Relaxed structures: Pnma NiSi(011) on P-4m2 HgCdTe2(001) [zincblende (100)]

4 cells of NiSi(011) on 6 of HgCdTe2(001), with [01-1] along [110]; the film is strained by +0.5% and −4.3% in the plane and +2.4% along its normal. The learned potential PET-MAD placed the film on the substrate, for up to three pairs of terminations. DFT then relaxed up to 6 Å on each side of the interface, with the rest of the substrate held and the rest of the film rigid, and the same atoms of each slab alone.

The interface (24 Cd, 24 Hg, 80 Ni, 80 Si and 48 Te atoms), relaxed in r2SCAN+rVV10:
256
Lattice="4.6089 4.6089 0 -13.8267 13.8267 0 0 0 51.84" pbc="T T F"
Hg 0.001 0.001 6.526
Hg -4.608 4.61 6.526
Hg -9.217 9.219 6.526
Te -0.002 2.632 6.644
Te 0.002 6.585 6.633
Te -4.611 7.241 6.644
Te -4.607 11.194 6.633
Te -9.22 11.85 6.644
Te -9.216 15.803 6.633
Cd -2.3 6.905 8.335
Cd 2.303 6.905 8.337
Cd -6.909 11.514 8.335
Cd -2.306 11.514 8.337
Cd -11.518 16.123 8.335
Cd -6.915 16.123 8.337
Te -2.317 4.601 9.968
Te 2.315 4.601 9.969
Te -6.926 9.21 9.968
Te -2.294 9.21 9.969
Te -11.534 13.819 9.968
Te -6.903 13.819 9.969
Hg 0 0 11.616
Hg -4.609 4.609 11.616
Hg 0 4.609 11.616
Hg -9.218 9.218 11.616
Hg -4.609 9.218 11.616
Hg -9.218 13.827 11.616
Te 0 2.304 13.262
Te -4.609 6.913 13.262
Te 0 6.913 13.262
Te -9.218 11.522 13.262
Te -4.609 11.522 13.262
Te -9.218 16.131 13.262
Cd -2.305 2.304 14.894
Cd 2.304 2.304 14.894
Cd -6.913 6.913 14.894
Cd -2.304 6.913 14.894
Cd -11.522 11.522 14.894
Cd -6.913 11.522 14.894
Te -2.304 4.609 16.525
Te 2.304 4.609 16.525
Te -6.913 9.218 16.525
Te -2.304 9.218 16.525
Te -11.522 13.827 16.525
Te -6.913 13.827 16.525
Hg 0 0 18.171
Hg -4.609 4.609 18.171
Hg 0 4.609 18.171
Hg -9.218 9.218 18.171
Hg -4.609 9.218 18.171
Hg -9.218 13.827 18.171
Te 0 2.304 19.817
Te -4.609 6.913 19.817
Te 0 6.913 19.817
Te -9.218 11.522 19.817
Te -4.609 11.522 19.817
Te -9.218 16.131 19.817
Cd -2.305 2.304 21.449
Cd 2.304 2.304 21.449
Cd -6.913 6.913 21.449
Cd -2.304 6.913 21.449
Cd -11.522 11.522 21.449
Cd -6.913 11.522 21.449
Te -2.304 4.609 23.081
Te 2.304 4.609 23.081
Te -6.913 9.218 23.081
Te -2.304 9.218 23.081
Te -11.522 13.827 23.081
Te -6.913 13.827 23.081
Hg 0 0 24.726
Hg -4.609 4.609 24.726
Hg 0 4.609 24.726
Hg -9.218 9.218 24.726
Hg -4.609 9.218 24.726
Hg -9.218 13.827 24.726
Te -0.176 2.316 26.299
Te -9.385 16.155 26.314
Te -4.604 6.883 26.412
Te -0.103 6.86 26.351
Te -9.263 11.55 26.387
Te -4.797 11.56 26.412
Cd 2.072 2.533 27.884
Cd -7.035 7.075 27.872
Cd -7.095 16.19 27.88
Cd 2.146 6.87 28.009
Cd -2.347 6.547 28.132
Cd -7.102 11.73 28.253
Te -1.587 8.981 29.35
Te -11.07 13.941 29.366
Te -6.476 9.26 29.529
Te 2.912 4.643 29.566
Te -2.499 4.303 29.906
Te -6.88 14.282 29.9
Hg 0.547 1.93 30.352
Hg -3.744 10.542 30.363
Hg -9.13 11.875 30.547
Si -7.806 10.106 31.794
Si -1.048 3.457 31.896
Si 1.853 5.088 31.886
Si -4.512 6.848 31.939
Si -1.608 8.576 31.917
Si -11.307 13.62 31.932
Si -8.403 15.334 31.92
Si -4.971 11.945 31.983
Ni 1.064 3.074 32.693
Ni -2.392 6.564 32.721
Ni 1.623 7.173 32.734
Ni -5.25 14.047 32.694
Ni -8.709 17.463 32.714
Ni -5.81 9.957 32.822
Ni -1.849 10.645 32.769
Ni -9.262 13.39 32.825
Ni -0.853 1.302 32.935
Ni -7.065 12.061 32.949
Ni -10.516 15.547 32.926
Ni -4.331 4.758 33.008
Ni -0.172 5.233 32.967
Ni -3.635 8.69 32.99
Ni -11.181 11.606 33.023
Ni -7.753 8.194 33.091
Si 3.063 3.832 33.681
Si -0.416 7.308 33.732
Si -12.576 14.852 33.721
Si -2.23 4.542 33.789
Si -5.652 7.951 33.832
Si -3.854 10.755 33.839
Si -9.077 11.358 33.8
Si -7.275 14.154 33.781
Si 0.637 3.931 34.749
Si 2.479 6.714 34.759
Si -2.841 7.393 34.77
Si -0.982 10.171 34.788
Si -6.304 10.852 34.797
Si -4.453 13.611 34.792
Si -9.724 14.31 34.794
Si -7.873 17.072 34.77
Ni -0.05 1.907 35.556
Ni -3.51 5.361 35.6
Ni 0.455 6.006 35.567
Ni -6.968 8.816 35.606
Ni -3.009 9.462 35.611
Ni -10.411 12.276 35.584
Ni -6.466 12.919 35.616
Ni -9.911 16.39 35.554
Ni -1.393 4.031 35.906
Ni 2.58 4.66 35.852
Ni -0.877 8.125 35.872
Ni -8.316 10.933 35.948
Ni -4.346 11.579 35.938
Ni -11.768 14.403 35.89
Ni -7.787 15.04 35.91
Ni -4.853 7.479 35.964
Si 1.869 2.655 36.723
Si -1.588 6.118 36.731
Si 1.196 7.913 36.733
Si -8.512 13.025 36.745
Si -9.173 18.299 36.725
Si -5.059 9.564 36.752
Si -2.268 11.376 36.756
Si -5.72 14.839 36.75
Si -0.594 2.671 37.687
Si 1.224 5.465 37.687
Si -4.051 6.127 37.687
Si -2.232 8.922 37.687
Si -7.508 9.584 37.687
Si -5.689 12.379 37.687
Si -10.964 13.041 37.687
Si -9.146 15.835 37.687
Ni -0.793 4.754 38.509
Ni 3.306 5.26 38.512
Ni -4.25 8.211 38.509
Ni -0.151 8.716 38.512
Ni -7.707 11.667 38.509
Ni -3.608 12.173 38.512
Ni -11.163 15.124 38.509
Ni -7.065 15.63 38.512
Ni -2.638 2.777 38.846
Ni 1.328 3.425 38.842
Ni -6.095 6.233 38.846
Ni -2.128 6.882 38.842
Ni -9.552 9.69 38.846
Ni -5.585 10.338 38.842
Ni -13.008 13.147 38.846
Ni -9.042 13.795 38.842
Si 0.622 1.403 39.667
Si -2.835 4.86 39.667
Si -0.049 6.678 39.668
Si -6.292 8.317 39.667
Si -3.506 10.135 39.668
Si -9.748 11.773 39.667
Si -6.963 13.592 39.668
Si -10.419 17.049 39.668
Si -0.017 4.224 40.601
Si 2.773 6.042 40.602
Si -3.473 7.68 40.601
Si -0.684 9.498 40.602
Si -6.93 11.137 40.601
Si -4.141 12.955 40.602
Si -10.387 14.594 40.601
Si -7.597 16.412 40.602
Ni -2.033 3.516 41.417
Ni 2.066 4.026 41.418
Ni -5.49 6.972 41.417
Ni -1.391 7.482 41.418
Ni -8.946 10.429 41.417
Ni -4.848 10.939 41.418
Ni -12.403 13.886 41.417
Ni -8.304 14.396 41.418
Ni 0.07 2.181 41.744
Ni -3.387 5.637 41.744
Ni 0.73 6.128 41.746
Ni -6.844 9.094 41.744
Ni -2.727 9.585 41.746
Ni -10.3 12.551 41.744
Ni -6.183 13.041 41.746
Ni -9.64 16.498 41.746
Si 4 4.753 42.57
Si -1.307 5.45 42.571
Si 0.543 8.21 42.57
Si -4.764 8.907 42.571
Si -2.914 11.667 42.57
Si -8.22 12.363 42.571
Si -6.37 15.123 42.57
Si -11.677 15.82 42.571
Si -1.217 3.02 43.559
Si 1.569 4.842 43.56
Si -4.674 6.476 43.559
Si -1.887 8.299 43.56
Si -8.131 9.933 43.559
Si -5.344 11.755 43.56
Si -11.587 13.39 43.559
Si -8.801 15.212 43.56
Ni 0.869 2.796 44.34
Ni -2.588 6.253 44.34
Ni 1.346 6.929 44.342
Ni -6.045 9.71 44.34
Ni -2.111 10.386 44.342
Ni -9.501 13.166 44.34
Ni -5.567 13.843 44.342
Ni -9.024 17.299 44.342
Ni -0.455 4.985 44.601
Ni 3.534 5.606 44.601
Ni -3.911 8.441 44.601
Ni 0.078 9.063 44.601
Ni -7.368 11.898 44.601
Ni -3.379 12.52 44.601
Ni -10.825 15.355 44.601
Ni -6.836 15.976 44.601
Si 2.733 3.631 45.352
Si -2.429 4.186 45.355
Si -0.723 7.088 45.352
Si -5.886 7.643 45.355
Si -4.18 10.545 45.352
Si -9.342 11.099 45.355
Si -7.636 14.001 45.352
Si -12.799 14.556 45.355

The strained slab of Pnma NiSi(011) alone (80 Ni and 80 Si atoms), relaxed in r2SCAN+rVV10:
160
Lattice="4.6089 4.6089 0 -13.8267 13.8267 0 0 0 26.88" pbc="T T F"
Si -1.044 3.332 6.719
Si 1.868 5.029 6.718
Si -4.5 6.789 6.718
Si -1.588 8.486 6.718
Si -7.957 10.245 6.719
Si -5.044 11.943 6.718
Si -11.414 13.702 6.719
Si -8.501 15.399 6.718
Ni 1.064 3.064 7.513
Ni -2.393 6.521 7.513
Ni 1.6 7.137 7.513
Ni -5.85 9.977 7.513
Ni -1.857 10.594 7.513
Ni -9.306 13.434 7.513
Ni -5.314 14.05 7.513
Ni -8.77 17.507 7.513
Ni -0.201 5.201 7.75
Ni -3.658 8.658 7.75
Ni -7.114 12.114 7.749
Ni -10.571 15.571 7.75
Ni -0.872 1.263 7.751
Ni -4.329 4.72 7.751
Ni -7.786 8.177 7.751
Ni -11.242 11.633 7.751
Si 3.031 3.832 8.547
Si -2.241 4.496 8.547
Si -0.425 7.289 8.547
Si -5.698 7.953 8.547
Si -3.882 10.745 8.548
Si -9.154 11.409 8.547
Si -7.338 14.202 8.548
Si -12.611 14.866 8.547
Si 0.616 3.937 9.53
Si 2.472 6.689 9.531
Si -2.841 7.394 9.53
Si -0.985 10.146 9.53
Si -6.298 10.851 9.53
Si -4.442 13.603 9.531
Si -9.754 14.307 9.53
Si -7.898 17.059 9.531
Ni -0.064 1.903 10.356
Ni -3.521 5.359 10.356
Ni 0.438 6.01 10.357
Ni -6.977 8.816 10.356
Ni -3.019 9.466 10.357
Ni -10.434 12.273 10.356
Ni -6.475 12.923 10.357
Ni -9.932 16.38 10.357
Ni -1.412 4.024 10.694
Ni 2.559 4.662 10.694
Ni -4.869 7.48 10.694
Ni -0.897 8.118 10.694
Ni -8.325 10.937 10.694
Ni -4.354 11.575 10.694
Ni -11.782 14.394 10.694
Ni -7.811 15.032 10.694
Si 1.843 2.647 11.503
Si -1.614 6.104 11.503
Si 1.182 7.917 11.504
Si -5.071 9.56 11.503
Si -2.275 11.374 11.504
Si -8.527 13.017 11.503
Si -5.731 14.831 11.504
Si -9.188 18.287 11.504
Si -0.609 2.672 12.452
Si 1.209 5.467 12.451
Si -4.066 6.129 12.452
Si -2.247 8.924 12.451
Si -7.523 9.586 12.452
Si -5.704 12.38 12.451
Si -10.979 13.042 12.452
Si -9.161 15.837 12.451
Ni -0.808 4.756 13.273
Ni 3.291 5.261 13.276
Ni -4.265 8.212 13.273
Ni -0.166 8.718 13.276
Ni -7.722 11.669 13.273
Ni -3.623 12.175 13.276
Ni -11.178 15.126 13.273
Ni -7.08 15.631 13.276
Ni -2.653 2.778 13.61
Ni 1.313 3.426 13.606
Ni -6.11 6.235 13.61
Ni -2.144 6.883 13.606
Ni -9.567 9.691 13.61
Ni -5.6 10.34 13.606
Ni -13.023 13.148 13.61
Ni -9.057 13.797 13.606
Si 0.607 1.405 14.431
Si -2.85 4.862 14.431
Si -0.064 6.68 14.433
Si -6.307 8.318 14.431
Si -3.521 10.137 14.433
Si -9.763 11.775 14.431
Si -6.978 13.593 14.433
Si -10.434 17.05 14.433
Si -0.032 4.225 15.366
Si 2.757 6.043 15.367
Si -3.488 7.682 15.366
Si -0.699 9.5 15.367
Si -6.945 11.139 15.366
Si -4.156 12.957 15.367
Si -10.402 14.595 15.366
Si -7.612 16.413 15.367
Ni -2.048 3.517 16.181
Ni 2.051 4.027 16.182
Ni -5.505 6.974 16.181
Ni -1.406 7.484 16.182
Ni -8.961 10.431 16.181
Ni -4.863 10.941 16.182
Ni -12.418 13.887 16.181
Ni -8.319 14.397 16.182
Ni 0.055 2.182 16.508
Ni -3.402 5.639 16.508
Ni 0.715 6.129 16.51
Ni -6.859 9.095 16.508
Ni -2.742 9.586 16.51
Ni -10.315 12.552 16.508
Ni -6.198 13.043 16.51
Ni -9.655 16.499 16.51
Si 3.985 4.755 17.335
Si -1.322 5.451 17.335
Si 0.528 8.211 17.335
Si -4.779 8.908 17.335
Si -2.929 11.668 17.335
Si -8.236 12.365 17.335
Si -6.385 15.125 17.335
Si -11.692 15.821 17.335
Si -1.232 3.021 18.323
Si 1.554 4.843 18.325
Si -4.689 6.478 18.323
Si -1.903 8.3 18.325
Si -8.146 9.934 18.323
Si -5.359 11.757 18.325
Si -11.602 13.391 18.323
Si -8.816 15.213 18.325
Ni 0.854 2.798 19.105
Ni -2.603 6.255 19.105
Ni 1.331 6.931 19.106
Ni -6.06 9.711 19.105
Ni -2.126 10.388 19.106
Ni -9.517 13.168 19.105
Ni -5.582 13.844 19.106
Ni -9.039 17.301 19.106
Ni -0.47 4.986 19.365
Ni 3.519 5.608 19.365
Ni -3.926 8.443 19.365
Ni 0.063 9.065 19.365
Ni -7.383 11.9 19.365
Ni -3.394 12.521 19.365
Ni -10.84 15.356 19.365
Ni -6.851 15.978 19.365
Si 2.718 3.633 20.117
Si -2.444 4.187 20.119
Si -0.738 7.089 20.117
Si -5.901 7.644 20.119
Si -4.195 10.546 20.117
Si -9.357 11.101 20.119
Si -7.652 14.003 20.117
Si -12.814 14.558 20.119
